Relaxed surfaces of Ti2GaSi3 (Amm2)

Miller indices refer to the conventional cell with roughly a = 3.6 Å, b = 3.6 Å, c = 13.5 Å. A slab's termination, or an adsorbate's site, needn't be the most stable one. Unless it was free, the lattice is the bulk crystal's, which may come from another functional.

A (113) slab (4 Ga, 12 Si and 8 Ti atoms), relaxed in r2SCAN with the first 12 atoms held:
24
Lattice="5.069 0 0 1.279 7.7902 0 0 0 21.659" pbc="T T F"
Si 3.812 0.129 6.021
Ga 2.634 2.807 6.172
Si 5.174 2.973 6.249
Ti 1.222 5.417 6.291
Si 3.791 5.908 6.279
Ti 1.27 0.447 6.452
Si 2.527 6.56 8.312
Ti 3.79 4.07 8.372
Ga 5.053 1.636 8.463
Si 2.519 1.676 8.485
Si 1.256 4.54 8.635
Ti 5.061 7.027 8.574
Ti 1.302 2.849 10.627
Si 5.08 5.403 10.55
Ga 2.567 0.384 10.736
Si 5.105 0.415 10.743
Si 3.805 3.326 10.83
Ti 2.552 5.757 10.803
Ti 3.843 1.624 12.724
Ti 5.139 4.404 12.839
Si 2.574 3.96 12.925
Si 3.981 6.875 12.948
Ga 1.432 7.016 13.019
Si 1.284 1.947 13.167

A (113) slab with CO added as an adsorbate (1 C, 4 Ga, 1 O, 12 Si and 8 Ti atoms), relaxed in r2SCAN with the first 12 atoms held:
26
Lattice="5.069 0 0 1.279 7.7902 0 0 0 21.659" pbc="T T F"
Si 3.812 0.129 6.021
Ga 2.634 2.807 6.172
Si 5.174 2.973 6.249
Ti 1.222 5.417 6.291
Si 3.791 5.908 6.279
Ti 1.27 0.447 6.452
Si 2.527 6.56 8.312
Ti 3.79 4.07 8.372
Ga 5.053 1.636 8.463
Si 2.519 1.676 8.485
Si 1.256 4.54 8.635
Ti 5.061 7.027 8.574
Si 5.068 5.369 10.545
Ti 1.272 2.837 10.589
Ga 2.561 0.356 10.737
Si 5.109 0.397 10.733
Si 3.796 3.328 10.828
Ti 2.527 5.769 10.776
Si 2.447 3.927 12.739
Ti 3.912 1.692 12.784
Si 1.371 1.635 12.997
Ti 5.001 4.464 12.992
Ga 1.334 6.952 13.046
Si 3.854 6.908 13.063
C 4.646 2.723 14.309
O 5.087 3.662 14.957

A (113) slab with CO added as an adsorbate (1 C, 4 Ga, 1 O, 12 Si and 8 Ti atoms), relaxed in r2SCAN with the first 12 atoms held:
26
Lattice="5.069 0 0 1.279 7.7902 0 0 0 21.659" pbc="T T F"
Si 1.231 1.939 6.018
Si 2.526 3.95 6.246
Ga 1.386 7.031 6.184
Ti 5.094 4.408 6.315
Si 3.94 6.898 6.266
Ti 3.796 1.612 6.442
Si 3.782 3.303 8.312
Ti 2.519 5.79 8.373
Ga 2.511 0.399 8.484
Si 5.046 0.439 8.461
Ti 1.248 2.833 8.575
Si 5.053 5.323 8.635
Si 1.223 4.479 10.556
Ti 5.018 7.004 10.611
Si 2.468 1.686 10.72
Ga 4.995 1.662 10.723
Ti 3.753 4.094 10.818
Si 2.513 6.524 10.838
Ti 1.212 0.444 12.699
Si 5.123 2.941 12.919
Ti 1.163 5.411 12.912
Si 3.732 5.92 12.92
Ga 2.589 2.821 13.045
Si 3.755 0.144 13.14
C 0.909 5.012 14.946
O 5.817 4.809 16.061

A (113) slab with CO added as an adsorbate (1 C, 4 Ga, 1 O, 12 Si and 8 Ti atoms), relaxed in r2SCAN with the first 12 atoms held:
26
Lattice="5.069 0 0 1.279 7.7902 0 0 0 21.659" pbc="T T F"
Si 3.812 0.129 6.021
Ga 2.634 2.807 6.172
Si 5.174 2.973 6.249
Ti 1.222 5.417 6.291
Si 3.791 5.908 6.279
Ti 1.27 0.447 6.452
Si 2.527 6.56 8.312
Ti 3.79 4.07 8.372
Ga 5.053 1.636 8.463
Si 2.519 1.676 8.485
Si 1.256 4.54 8.635
Ti 5.061 7.027 8.574
Si 5.085 5.385 10.549
Ti 1.294 2.853 10.609
Ga 2.553 0.387 10.707
Si 5.093 0.416 10.736
Si 3.797 3.316 10.836
Ti 2.559 5.761 10.821
Ti 3.821 1.606 12.719
Si 2.562 3.918 12.924
Ti 5.13 4.421 12.885
Si 3.925 6.958 12.931
Ga 1.369 6.981 12.997
Si 1.26 1.905 13.126
C 5.383 4.756 14.937
O 5.529 4.926 16.058
